Relaxed point defects in AgMg2InTe4 (I-42m)

Each is one defect in a periodic cell, named by the atoms that it adds and removes. Nearby atoms may have rearranged, and its site needn't be the most stable one. Unless it was free, the lattice is the bulk crystal's, which may come from another functional.

Mn in place of one In atom (Ag6In5Mg12MnTe24, charge -2, atomic moments summing to 3.9 μB), relaxed in r2SCAN+rVV10:
48
Lattice="3.2419 -9.7258 -6.3592 3.2419 9.7258 -6.3592 9.7258 -3.2419 6.3592" pbc="T T T"
Ag 6.484 -0.004 -12.695
Mg 6.52 -3.229 -9.515
Mg 9.705 -0.018 -9.514
Mg 6.461 3.211 -9.508
Te 4.834 -4.835 -7.971
Te 8.059 -1.57 -7.953
Te 4.913 1.561 -7.942
In 6.483 -6.478 -6.36
Ag 9.702 -3.2 -6.425
Mn 6.49 -0.008 -6.369
In 12.951 0.004 -6.366
Ag 3.28 3.205 -6.417
In 6.489 6.459 -6.374
Ag 3.286 -3.211 -6.281
Ag 9.693 3.209 -6.286
Te 4.849 -8.119 -4.752
Te 8.143 -4.826 -4.773
Te 4.93 -1.565 -4.773
Te 8.054 1.56 -4.782
Te 14.589 -4.856 -4.739
Te 11.307 -1.656 -4.731
Te 4.827 4.821 -4.732
Mg 9.71 -6.471 -3.18
Mg 6.454 -3.242 -3.21
Mg 3.256 -0.04 -3.216
Mg 9.685 0.012 -3.206
Mg 6.507 3.199 -3.216
Mg 12.971 3.238 -3.167
Mg 12.974 -3.208 -3.146
Te 11.391 -11.375 -1.616
Te 8.059 -8.052 -1.619
Te 4.916 -4.916 -1.623
Te 11.37 -4.894 -1.591
Te 1.589 -1.584 -1.617
Te 8.087 -1.631 -1.604
Te 4.863 1.6 -1.622
Te 11.336 1.605 -1.608
Te 8.096 4.854 -1.617
In 9.73 -3.252 -0.001
Ag 6.469 -0.005 -0.01
In 9.729 3.245 0.009
Te 11.373 -8.085 1.636
Te 8.093 -4.883 1.61
Te 4.887 -1.598 1.634
Te 11.37 -1.606 1.586
Te 8.086 1.609 1.605
Mg 6.494 -3.24 3.185
Mg 9.738 -0.008 3.172

Mn in place of one In atom (Ag6In5Mg12MnTe24, charge -1, atomic moments summing to 4.5 μB), relaxed in r2SCAN+rVV10:
48
Lattice="3.2419 -9.7258 -6.3592 3.2419 9.7258 -6.3592 9.7258 -3.2419 6.3592" pbc="T T T"
Ag 6.48 0.004 -12.698
Mg 6.529 -3.222 -9.522
Mg 9.703 -0.038 -9.514
Mg 6.447 3.21 -9.507
Te 4.861 -4.851 -7.967
Te 8.06 -1.575 -7.947
Te 4.908 1.565 -7.94
In 6.488 -6.48 -6.365
Ag 9.685 -3.203 -6.404
Mn 6.489 -0.004 -6.366
Ag 3.282 3.189 -6.393
In 6.487 6.46 -6.358
Ag 3.276 -3.213 -6.311
In 12.956 0.002 -6.345
Ag 9.702 3.205 -6.308
Te 8.107 -4.85 -4.757
Te 4.915 -1.573 -4.784
Te 11.33 -1.631 -4.758
Te 8.061 1.567 -4.788
Te 4.857 4.843 -4.758
Te 4.872 -8.099 -4.749
Te 14.584 -4.861 -4.743
Mg 9.718 -6.479 -3.181
Mg 6.436 -3.226 -3.205
Mg 12.982 -3.203 -3.153
Mg 3.265 -0.05 -3.206
Mg 9.696 0.03 -3.209
Mg 6.525 3.21 -3.217
Mg 12.968 3.224 -3.166
Mg 9.717 6.476 -3.178
Te 11.343 -11.346 -1.603
Te 8.099 -8.104 -1.606
Te 4.873 -4.884 -1.601
Te 11.354 -4.871 -1.605
Te 1.615 -1.624 -1.592
Te 8.103 -1.634 -1.613
Te 4.857 1.624 -1.622
Te 11.348 1.599 -1.592
Te 8.092 4.861 -1.599
In 9.728 -3.246 0.001
Ag 6.48 0.001 -0.019
In 9.735 3.247 -0.006
Te 11.357 -8.101 1.604
Te 8.104 -4.875 1.612
Te 4.869 -1.619 1.597
Te 11.353 -1.625 1.612
Te 8.099 1.621 1.599
Mg 9.731 0.003 3.179

Mn in place of one In atom (Ag6In5Mg12MnTe24, charge +1, atomic moments summing to 3.1 μB), loosely relaxed in r2SCAN+rVV10:
48
Lattice="3.2419 -9.7258 -6.3592 3.2419 9.7258 -6.3592 9.7258 -3.2419 6.3592" pbc="T T T"
Mg 6.474 -3.249 -9.504
Mg 9.697 -0.004 -9.454
Mg 6.517 3.216 -9.481
Te 4.853 -4.895 -7.949
Te 8.007 -1.583 -7.853
Te 4.934 1.535 -7.874
In 6.491 -6.527 -6.357
Ag 9.724 -3.239 -6.374
Ag 9.711 3.254 -6.358
Ag 3.233 -3.275 -6.329
Mn 6.49 0.005 -6.332
In 13 -0.032 -6.336
Te 4.912 -1.592 -4.892
Te 8.048 1.587 -4.862
Te 8.111 -4.871 -4.771
Te 14.612 -4.856 -4.755
Te 4.838 4.87 -4.782
Te 4.857 -8.141 -4.736
Te 11.353 -1.646 -4.744
Mg 3.285 0.002 -3.253
Mg 9.722 -6.5 -3.171
Mg 6.488 -3.213 -3.226
Mg 9.709 0.025 -3.227
Mg 6.49 3.244 -3.226
Mg 9.713 6.493 -3.172
Mg 12.985 -3.264 -3.135
Te 1.643 -1.589 -1.654
Te 11.365 -11.368 -1.607
Te 8.111 -8.112 -1.553
Te 11.338 -4.89 -1.582
Te 4.875 -4.818 -1.592
Te 8.081 -1.588 -1.623
Te 4.886 1.604 -1.632
Te 11.344 1.625 -1.628
Te 8.091 4.855 -1.606
In 3.225 -3.198 0.01
In 9.702 -3.231 -0.017
Ag 0.022 -0.019 -0.013
Ag 6.454 -0.015 0.015
Ag 12.966 -0.007 -0.045
In 9.725 3.238 0.028
Te 11.376 -8.133 1.642
Te 8.085 -4.856 1.6
Te 4.836 -1.592 1.646
Te 11.355 -1.61 1.566
Te 8.09 1.601 1.603
Mg 9.734 -6.471 3.166
Mg 9.727 -0.012 3.173

Si in place of one Te atom (Ag6In6Mg12SiTe23, charge +2), relaxed in r2SCAN+rVV10:
48
Lattice="3.2419 -9.7258 -6.3592 3.2419 9.7258 -6.3592 9.7258 -3.2419 6.3592" pbc="T T T"
Mg 6.613 -3.15 -9.642
Mg 6.357 3.036 -9.479
Mg 10.21 -0.501 -9.068
Te 4.894 -4.604 -8.102
Te 8.067 -1.595 -7.892
Te 4.771 1.571 -7.831
In 6.056 -6.64 -6.553
Ag 9.529 -3.354 -6.261
Ag 9.742 3.222 -6.306
In 6.65 6.334 -6.316
In 6.481 0.038 -6.235
In 12.981 0.108 -6.115
Si 3.782 -7.721 -5.627
Te 7.849 -5.113 -4.874
Te 4.856 -1.673 -4.761
Te 11.303 -1.66 -4.765
Te 4.916 4.844 -4.75
Te 14.504 -4.854 -4.683
Te 8.125 1.661 -4.674
Mg 9.659 -6.482 -3.301
Mg 6.478 -3.356 -3.251
Mg 3.335 0.062 -3.268
Mg 9.812 6.256 -3.243
Mg 12.896 -3.218 -3.105
Mg 9.735 -0.008 -3.148
Mg 6.501 3.274 -3.084
Te 4.89 -5.032 -1.68
Te 11.232 -4.874 -1.671
Te 8.047 -1.668 -1.682
Te 11.397 1.642 -1.612
Te 4.8 1.669 -1.597
Te 8.196 -8.108 -1.541
Te 1.875 -1.572 -1.504
Te 8.118 4.951 -1.53
Te 11.773 -11.033 -1.277
Ag 12.931 -6.366 -0.109
Ag 6.492 0.023 -0.142
Ag 12.916 6.09 -0.053
In 9.693 -3.208 -0.042
In 9.724 3.222 -0.028
Ag 12.919 0.044 0.079
Te 8.05 1.61 1.523
Te 8.265 -4.974 1.614
Te 5.082 -1.685 1.597
Te 11.311 -1.626 1.605
Te 11.549 -8.026 1.659
Mg 9.878 0.236 3.047
Mg 9.892 -6.444 3.334

Si in place of one Te atom (Ag6In6Mg12SiTe23, charge +4), relaxed in r2SCAN+rVV10:
48
Lattice="3.2419 -9.7258 -6.3592 3.2419 9.7258 -6.3592 9.7258 -3.2419 6.3592" pbc="T T T"
Ag 6.415 -0.041 -12.534
Si 6.666 0.171 -10.08
Mg 6.321 -3.589 -9.754
Mg 6.018 3.767 -9.005
Mg 10.216 -0.498 -8.918
Te 7.74 -1.548 -8.251
Te 4.959 1.308 -8.305
Te 4.781 -4.938 -7.917
In 6.945 -6.12 -6.758
Ag 9.892 -3.378 -6.446
Ag 3.309 -3.103 -6.445
In 6.414 -0.011 -6.167
Te 11.279 -1.491 -5.015
Te 8.184 1.66 -4.916
Te 4.943 4.797 -4.912
Te 8.156 -4.715 -4.768
Te 14.415 -4.991 -4.677
Te 4.757 -1.598 -4.682
Mg 12.582 -3.296 -3.401
Mg 9.776 -6.485 -3.317
Mg 9.686 -0.012 -3.286
Mg 6.522 3.163 -3.315
Mg 6.452 -3.159 -3.174
Mg 3.174 0.09 -3.126
Te 11.415 1.659 -1.877
Te 8.136 4.861 -1.816
Te 8.115 -1.567 -1.655
Te 8.179 -8.002 -1.626
Te 11.287 -4.895 -1.637
Te 5.008 1.557 -1.613
Te 11.474 -11.318 -1.483
Te 4.936 -4.788 -1.533
Te 1.637 -1.491 -1.432
In 9.692 3.134 -0.283
In 9.723 -3.203 -0.075
Ag 12.831 0.204 -0.071
In 9.87 -9.558 -0.006
Ag 6.612 -6.399 -0.004
In 3.364 -3.109 0.079
Ag 6.683 0.059 0.058
Te 11.467 -1.614 1.445
Te 11.453 -7.929 1.588
Te 8.153 -4.768 1.585
Te 4.997 -1.493 1.642
Te 8.279 1.661 1.604
Mg 9.829 -6.266 3.144
Mg 9.817 -0.137 3.094
Mg 6.633 -3.151 3.185

Si in place of one Te atom (Ag6In6Mg12SiTe23, charge +3, atomic moments summing to 0.5 μB), relaxed in r2SCAN+rVV10:
48
Lattice="3.2419 -9.7258 -6.3592 3.2419 9.7258 -6.3592 9.7258 -3.2419 6.3592" pbc="T T T"
Mg 6.644 -3.144 -9.734
Mg 10.106 -0.415 -9.01
Mg 6.15 3.49 -8.813
Te 4.863 -4.616 -8.265
Te 8.055 -1.699 -7.859
Te 4.801 1.39 -7.895
In 6.168 -6.436 -6.612
Ag 3.329 3.183 -6.364
Ag 9.611 -3.428 -6.288
In 12.964 -0.132 -6.288
Ag 3.259 9.555 -6.31
In 6.474 -0.082 -6.203
Ag 9.698 3.125 -6.214
In 6.685 6.472 -6.151
Si 3.688 -7.501 -5.905
Te 7.852 -5.052 -4.816
Te 14.54 -4.864 -4.783
Te 11.301 -1.732 -4.761
Te 4.941 4.811 -4.788
Te 4.784 -1.703 -4.7
Te 8.062 1.587 -4.649
Mg 9.641 -6.517 -3.274
Mg 12.871 -3.36 -3.165
Mg 6.49 -3.268 -3.209
Mg 9.762 -0.018 -3.182
Mg 3.262 0.065 -3.242
Mg 6.482 3.25 -3.077
Mg 12.798 3.656 -2.719
Te 8.092 -1.628 -1.655
Te 11.589 -11.209 -1.643
Te 11.223 -4.943 -1.624
Te 11.447 1.574 -1.608
Te 4.754 1.661 -1.58
Te 8.15 4.918 -1.601
Te 8.193 -8.089 -1.451
Te 5.007 -4.859 -1.465
Te 1.86 -1.555 -1.433
Ag 6.477 0.031 -0.152
Ag 13.029 -6.391 -0.146
In 9.73 3.203 -0.072
In 9.725 -3.206 -0.044
Te 12.033 -8.673 1.312
Te 8.021 1.657 1.474
Te 8.212 -4.947 1.572
Te 11.35 -1.61 1.556
Te 5.079 -1.546 1.698
Mg 9.804 0.194 2.928
Mg 6.623 -3.364 3.149

Si in place of one Te atom (Ag12In12Mg24SiTe47, charge -2), relaxed in r2SCAN+rVV10:
96
Lattice="-9.7258 -9.7258 -6.3592 9.7258 -9.7258 -6.3592 6.4839 -6.4839 12.7184" pbc="T T T"
Ag 0.21 -19.242 -12.576
Si 1.505 -17.935 -10.989
Mg 0.09 -16.318 -9.685
Te 1.659 -21.086 -7.968
Te -1.638 -17.791 -7.957
Te -4.869 -14.578 -7.962
Te 1.597 -14.606 -8.002
In 0.012 -19.443 -6.424
Ag -3.248 -16.193 -6.352
Ag 3.235 -16.215 -6.417
In 0.031 -12.968 -6.391
In -6.487 -12.912 -6.372
In 6.489 -12.963 -6.34
Te 4.875 -21.079 -4.761
Te 1.631 -17.832 -4.775
Te -1.603 -14.582 -4.759
Te 4.839 -14.617 -4.768
Te 1.626 -11.325 -4.75
Te 8.154 -11.29 -4.844
Te -1.648 -8.105 -4.757
Te 4.884 -8.096 -4.767
Te -4.846 -11.346 -4.745
Mg -6.596 -9.618 -3.33
Mg 3.252 -19.453 -3.194
Mg 0.016 -16.213 -3.197
Mg 6.485 -16.209 -3.189
Mg -3.23 -12.961 -3.19
Mg 3.25 -12.966 -3.197
Mg 9.724 -12.905 -3.203
Mg -0.012 -9.714 -3.186
Mg 6.545 -9.715 -3.205
Mg 3.258 -6.476 -3.196
Mg -3.309 -6.445 -3.209
Te 1.629 -21.073 -1.61
Te -1.615 -17.828 -1.613
Te 4.88 -17.842 -1.598
Te -4.856 -14.586 -1.61
Te 1.625 -14.58 -1.606
Te 8.108 -14.568 -1.629
Te -1.611 -11.343 -1.597
Te 4.888 -11.339 -1.633
Te -4.877 -8.13 -1.637
Te 1.624 -8.09 -1.615
Te -1.632 -4.871 -1.618
In 3.298 -22.685 -0.009
Ag 0.011 -19.452 -0.008
Ag 6.519 -19.51 -0.033
In -3.231 -16.202 0.014
In 3.253 -16.211 -0.001
In 9.713 -16.213 -0.009
Ag 0.006 -12.964 0.005
Ag 6.497 -12.957 -0.007
In -3.247 -9.69 -0.005
In 3.25 -9.729 -0.019
Ag 0.001 -6.463 -0.012
Te 4.859 -21.039 1.619
Te 1.603 -17.815 1.598
Te 8.102 -17.847 1.599
Te -1.616 -14.575 1.615
Te 4.874 -14.571 1.596
Te 11.344 -14.595 1.6
Te 1.633 -11.34 1.599
Te 8.121 -11.335 1.59
Te -1.591 -8.089 1.609
Te 4.853 -8.096 1.606
Te 1.616 -4.836 1.59
Mg 9.762 -19.513 3.145
Mg 3.234 -19.432 3.178
Mg 0.031 -16.17 3.228
Mg 6.482 -16.221 3.169
Mg 12.966 -16.209 3.193
Mg 3.214 -12.994 3.208
Mg 9.729 -12.963 3.175
Mg -3.217 -12.927 3.23
Mg -0.02 -9.749 3.209
Mg 6.491 -9.727 3.166
Mg 3.225 -6.462 3.172
Te 11.333 -17.843 4.748
Te 14.611 -14.615 4.747
Te 4.863 -11.336 4.743
Te 4.852 -17.81 4.768
Te 8.107 -14.595 4.752
Te 1.578 -14.52 4.778
Te -1.558 -11.383 4.775
Te 1.633 -8.101 4.752
Ag 3.178 -16.174 6.323
Ag 9.745 -16.207 6.358
In 6.466 -12.977 6.356
Ag 3.221 -9.75 6.377
Ag 3.246 -3.244 6.363
In -0.296 -13.253 6.646
Te 1.584 -11.381 7.891
Te 8.104 -11.346 7.946
Te 4.857 -8.111 7.955
Mg 6.488 -9.725 9.546
Te 8.077 -8.078 11.101

Si in place of one Te atom (Ag12In12Mg24SiTe47, atomic moments summing to 0.8 μB), relaxed in r2SCAN+rVV10:
96
Lattice="-9.7258 -9.7258 -6.3592 9.7258 -9.7258 -6.3592 6.4839 -6.4839 12.7184" pbc="T T T"
Ag 0.075 -19.366 -12.553
Si 1.58 -17.872 -11.256
Mg 0.012 -16.343 -9.589
Te -4.861 -14.583 -7.966
Te 1.62 -14.643 -8.035
Ag -3.247 -16.195 -6.351
Ag 3.241 -16.21 -6.399
In 0.011 -13.001 -6.407
In 6.477 -12.979 -6.378
Ag 3.246 -9.733 -6.363
In -6.462 -12.961 -6.341
Te 4.862 -21.072 -4.762
Te 1.633 -17.817 -4.769
Te -1.619 -14.582 -4.759
Te 4.856 -14.605 -4.774
Te 1.621 -11.367 -4.786
Te -4.879 -11.293 -4.751
Te -1.618 -8.104 -4.754
Te 4.859 -8.104 -4.762
Te 8.099 -11.352 -4.749
Mg 3.249 -19.443 -3.183
Mg 0.006 -16.204 -3.18
Mg 6.483 -16.216 -3.183
Mg 3.24 -12.976 -3.193
Mg 9.723 -12.98 -3.171
Mg -3.246 -12.947 -3.187
Mg -6.598 -9.701 -3.225
Mg 0.008 -9.733 -3.196
Mg 6.466 -9.733 -3.173
Mg -3.257 -6.457 -3.213
Mg 3.238 -6.478 -3.181
Te -4.899 -8.103 -1.666
Te 1.623 -21.063 -1.603
Te -1.61 -17.825 -1.599
Te 4.872 -17.838 -1.591
Te -4.857 -14.577 -1.606
Te 1.619 -14.579 -1.599
Te 8.105 -14.595 -1.593
Te 4.858 -11.362 -1.602
Te 11.343 -11.359 -1.595
Te -1.611 -11.345 -1.607
Te 1.617 -8.101 -1.61
Te 8.079 -8.112 -1.589
Te -1.611 -4.864 -1.611
Te 4.927 -24.308 -1.54
In 3.243 -22.665 0.02
Ag 6.514 -19.464 -0.017
Ag 0.008 -19.443 0.004
In -3.228 -16.195 0.009
In 3.251 -16.202 0.002
In 9.742 -16.218 0.011
Ag -6.476 -12.966 0.001
Ag 0.005 -12.957 0.004
Ag 6.49 -12.966 0
In -3.264 -9.717 -0.033
In 3.238 -9.726 -0.004
In 9.724 -9.725 0.01
Ag 0 -6.481 -0.007
Te 4.915 -21.09 1.609
Te 1.628 -17.835 1.606
Te 8.108 -17.834 1.608
Te -1.608 -14.573 1.616
Te 4.872 -14.576 1.604
Te 11.37 -14.58 1.617
Te 1.624 -11.341 1.605
Te 8.104 -11.35 1.606
Te -1.628 -8.103 1.58
Te 4.868 -8.101 1.596
Te 1.622 -4.865 1.597
Mg 9.754 -19.483 3.144
Mg 3.266 -19.455 3.177
Mg 0.044 -16.173 3.196
Mg 6.49 -16.205 3.18
Mg 12.998 -16.197 3.214
Mg 9.73 -12.966 3.187
Mg -3.209 -12.926 3.198
Mg 3.254 -12.95 3.187
Mg -0.002 -9.721 3.183
Mg 6.492 -9.716 3.183
Mg 3.249 -6.48 3.184
Te 11.341 -17.831 4.748
Te -1.616 -17.753 4.821
Te 4.865 -17.822 4.76
Te 1.647 -14.558 4.754
Te 8.111 -14.583 4.769
Te -1.578 -11.347 4.762
Te 4.873 -11.321 4.763
Te 1.64 -8.105 4.76
Ag 3.242 -16.191 6.346
In -0.105 -13.104 6.438
In 6.484 -12.952 6.369
Ag 3.25 -9.721 6.377
Te 1.602 -11.377 7.91
Te 8.11 -11.316 7.978
Te 4.872 -8.092 7.973
Mg 6.499 -9.685 9.575

Si in place of one Te atom (Ag12In12Mg24SiTe47, charge -1, atomic moments summing to 0.4 μB), relaxed in r2SCAN+rVV10:
96
Lattice="-9.7258 -9.7258 -6.3592 9.7258 -9.7258 -6.3592 6.4839 -6.4839 12.7184" pbc="T T T"
Si 1.551 -17.936 -11.203
Mg 0.167 -16.417 -9.536
Te 1.642 -21.061 -7.956
Te -4.862 -14.551 -7.951
Te 1.637 -14.61 -7.976
Ag -3.239 -16.182 -6.359
Ag 3.252 -16.199 -6.353
In 0.009 -12.971 -6.385
In 6.504 -12.956 -6.359
In -6.491 -12.882 -6.365
Ag 3.265 -9.724 -6.358
Te 4.88 -21.079 -4.758
Te 1.626 -11.337 -4.759
Te 8.153 -11.295 -4.85
Te -1.634 -8.111 -4.765
Te 4.888 -8.098 -4.759
Te 1.63 -17.823 -4.75
Te 4.874 -14.587 -4.748
Te -1.641 -14.548 -4.746
Te -4.961 -11.227 -4.716
Mg 3.265 -19.449 -3.174
Mg -0.001 -16.188 -3.187
Mg 6.495 -16.215 -3.175
Mg 3.254 -12.962 -3.184
Mg -3.299 -12.89 -3.217
Mg 9.726 -12.908 -3.211
Mg 0 -9.712 -3.183
Mg 6.537 -9.735 -3.209
Mg -6.645 -9.495 -3.152
Mg 3.265 -6.467 -3.184
Mg -3.266 -6.444 -3.218
Te 1.651 -21.071 -1.584
Te 4.896 -17.852 -1.579
Te -1.604 -17.826 -1.606
Te -4.856 -14.567 -1.618
Te 1.635 -14.584 -1.6
Te 8.118 -14.562 -1.629
Te -1.614 -11.35 -1.61
Te 4.892 -11.339 -1.621
Te -4.835 -8.069 -1.591
Te 1.63 -8.086 -1.611
Te 8.103 -8.105 -1.574
Te -1.611 -4.863 -1.622
In 3.318 -22.698 0.005
Ag 6.515 -19.515 0
Ag 0.019 -19.445 0.001
In -3.233 -16.191 -0.005
In 3.26 -16.222 0.001
In 9.72 -16.211 -0.014
Ag -6.473 -12.961 -0.002
Ag 0.008 -12.965 -0.004
Ag 6.5 -12.961 -0.005
In -3.229 -9.71 0.005
In 3.256 -9.722 -0.015
In 9.734 -9.742 0.007
Ag 0.012 -6.464 -0.009
Ag 6.616 -25.71 0.054
Te 4.968 -21.167 1.649
Te 1.651 -17.855 1.611
Te 8.109 -17.845 1.598
Te -1.602 -14.588 1.603
Te 4.879 -14.578 1.596
Te 11.346 -14.583 1.586
Te 8.11 -11.356 1.625
Te 1.635 -11.341 1.59
Te -1.583 -8.095 1.609
Te 4.87 -8.088 1.598
Te 1.626 -4.832 1.586
Mg 9.76 -19.499 3.142
Mg 3.308 -19.495 3.158
Mg 0.033 -16.205 3.198
Mg 6.485 -16.223 3.176
Mg 12.952 -16.225 3.157
Mg 3.233 -12.977 3.188
Mg 9.747 -12.968 3.198
Mg -3.206 -12.949 3.208
Mg 0.006 -9.745 3.203
Mg 6.49 -9.717 3.18
Mg 3.238 -6.459 3.169
Te -1.663 -17.785 4.747
Te 11.336 -17.842 4.744
Te 1.609 -14.557 4.743
Te 14.582 -14.61 4.705
Te 4.867 -11.338 4.743
Te 1.642 -8.096 4.749
Te 4.845 -17.817 4.771
Te 8.115 -14.601 4.756
Te -1.565 -11.377 4.767
Ag 3.192 -16.195 6.349
In 6.479 -12.973 6.353
Ag 3.229 -9.746 6.355
In -0.167 -13.179 6.509
Te 1.597 -11.379 7.9
Te 8.112 -11.342 7.949
Te 4.858 -8.107 7.93
Mg 6.485 -9.712 9.527

Si in place of one Te atom (Ag12In12Mg24SiTe47, charge +1, atomic moments summing to 0.4 μB), relaxed in r2SCAN+rVV10:
96
Lattice="-9.7258 -9.7258 -6.3592 9.7258 -9.7258 -6.3592 6.4839 -6.4839 12.7184" pbc="T T T"
Mg -0.104 -16.296 -9.684
Te 1.614 -14.688 -8.098
Te -4.792 -14.63 -7.975
Ag 3.196 -16.176 -6.38
In 6.454 -13.055 -6.402
In 0.045 -13.03 -6.445
In -0.005 -19.431 -6.299
Ag -3.2 -16.231 -6.335
Te 4.861 -21.043 -4.83
Te -1.559 -14.614 -4.78
Te 4.861 -14.642 -4.754
Te -4.781 -11.351 -4.844
Te 1.659 -11.384 -4.832
Te -1.573 -8.105 -4.751
Te 4.928 -8.107 -4.806
Te 1.659 -17.823 -4.747
Te 8.024 -11.492 -4.672
Mg -3.305 -6.493 -3.309
Mg 3.32 -19.415 -3.184
Mg 0.038 -16.211 -3.153
Mg 9.719 -13.101 -3.18
Mg -3.149 -12.967 -3.222
Mg 3.249 -12.977 -3.204
Mg 0.059 -9.762 -3.224
Mg 6.481 -9.719 -3.16
Mg 3.3 -6.504 -3.208
Mg 6.55 -16.184 -3.147
Mg -6.149 -10.14 -2.835
Te 1.677 -8.133 -1.657
Te -1.657 -4.898 -1.702
Te 1.71 -21.064 -1.622
Te -1.608 -17.834 -1.607
Te 4.893 -17.777 -1.597
Te 1.623 -14.55 -1.591
Te -4.813 -14.546 -1.642
Te 4.892 -11.385 -1.622
Te 11.249 -11.39 -1.604
Te -1.583 -11.326 -1.615
Te -4.865 -8.08 -1.602
Te 8.117 -8.125 -1.598
Te 8.176 -14.628 -1.489
Te 5.324 -24.081 -1.238
Ag 0.027 -19.475 -0.052
Ag -6.486 -12.964 -0.064
Ag 0.047 -6.459 -0.146
Ag 6.558 -19.373 -0.033
In 3.269 -16.154 0.008
Ag -0.005 -12.955 0.022
Ag 6.508 -12.957 0.011
In 3.277 -9.752 -0.022
In -3.171 -9.673 0.002
In 3.293 -3.323 -0.008
In 3.308 -22.539 0.124
In 9.876 -16.211 0.108
Ag 0.167 -0.522 0.182
Si 7.22 -24.111 0.792
Te 1.626 -17.829 1.545
Te -1.56 -7.997 1.548
Te 8.171 -17.811 1.641
Te -1.634 -14.578 1.604
Te 4.877 -14.545 1.633
Te 8.134 -11.372 1.64
Te 1.641 -11.333 1.594
Te 4.899 -8.128 1.589
Te 1.639 -4.919 1.567
Te 4.908 -20.873 1.657
Te 11.54 -14.576 1.727
Mg 9.781 -19.505 3.131
Mg 0.081 -16.163 3.111
Mg -3.117 -12.773 3.103
Mg 0.143 -9.556 3.108
Mg 3.214 -19.348 3.234
Mg 6.513 -16.185 3.174
Mg 9.793 -12.976 3.202
Mg 3.252 -12.923 3.22
Mg 6.49 -9.743 3.199
Mg 3.314 -6.479 3.166
Mg 13.182 -16.201 3.346
Te -1.559 -11.096 4.6
Te -1.497 -17.895 4.677
Te 11.4 -17.829 4.73
Te 1.599 -14.551 4.739
Te 4.9 -17.79 4.775
Te 8.146 -14.58 4.752
Te 4.864 -11.314 4.824
Te 1.754 -8.075 4.818
In -0.396 -13.129 6.165
Ag 9.758 -16.22 6.325
Ag 3.29 -16.106 6.308
In 6.483 -6.484 6.346
In 6.521 -12.964 6.357
Ag 3.144 -9.854 6.5
Te 1.388 -11.565 7.845
Te 8.167 -11.348 7.949
Te 4.86 -8.113 7.977
Mg 6.497 -9.763 9.5

P in place of one Te atom (Ag6In6Mg12PTe23, charge +1), relaxed in r2SCAN+rVV10:
48
Lattice="3.2419 -9.7258 -6.3592 3.2419 9.7258 -6.3592 9.7258 -3.2419 6.3592" pbc="T T T"
Mg 6.518 -3.261 -9.527
Te 4.757 -4.858 -8.072
Te 8.115 -1.453 -8.139
Te 4.994 1.683 -8.073
In 6.106 -6.882 -6.781
Ag 10.085 -2.757 -6.797
In 6.518 0.05 -6.393
In 13.043 -0.017 -6.2
Ag 9.755 3.284 -6.244
In 6.449 6.545 -6.23
Te 4.905 -1.69 -4.899
Te 4.797 4.841 -4.773
Te 14.561 -4.893 -4.692
Te 11.357 -1.637 -4.663
Te 8.103 1.632 -4.73
Te 7.46 -5.517 -4.486
P 5.63 -7.34 -4.367
Mg 3.268 -0.07 -3.366
Mg 6.579 -9.449 -3.24
Mg 3.514 -6.412 -3.207
Mg 9.71 0.025 -3.155
Mg 6.45 3.264 -3.223
Mg 9.7 -6.616 -3.09
Mg 6.357 -3.26 -3.126
Mg 12.998 -3.235 -3.107
Mg 13.009 3.25 -3.124
Mg 9.716 6.52 -3.135
Te 8.097 -1.678 -1.672
Te 4.875 1.507 -1.738
Te 11.367 -11.269 -1.6
Te 11.31 -4.884 -1.648
Te 1.703 -1.574 -1.605
Te 11.341 1.638 -1.592
Te 8.079 4.841 -1.608
Te 8.16 -8.123 -1.381
Te 4.857 -4.791 -1.402
Ag 12.606 6.129 -0.341
Ag 6.453 -0.104 -0.07
Ag 13.011 -0.049 -0.107
Ag 12.883 -6.517 -0.03
In 9.696 -3.276 -0.021
In 9.703 3.229 0.025
Te 11.366 -1.626 1.51
Te 7.996 1.599 1.519
Te 11.44 -8.106 1.708
Te 8.135 -4.83 1.692
Te 4.857 -1.545 1.675
Mg 9.685 -0.004 3.017
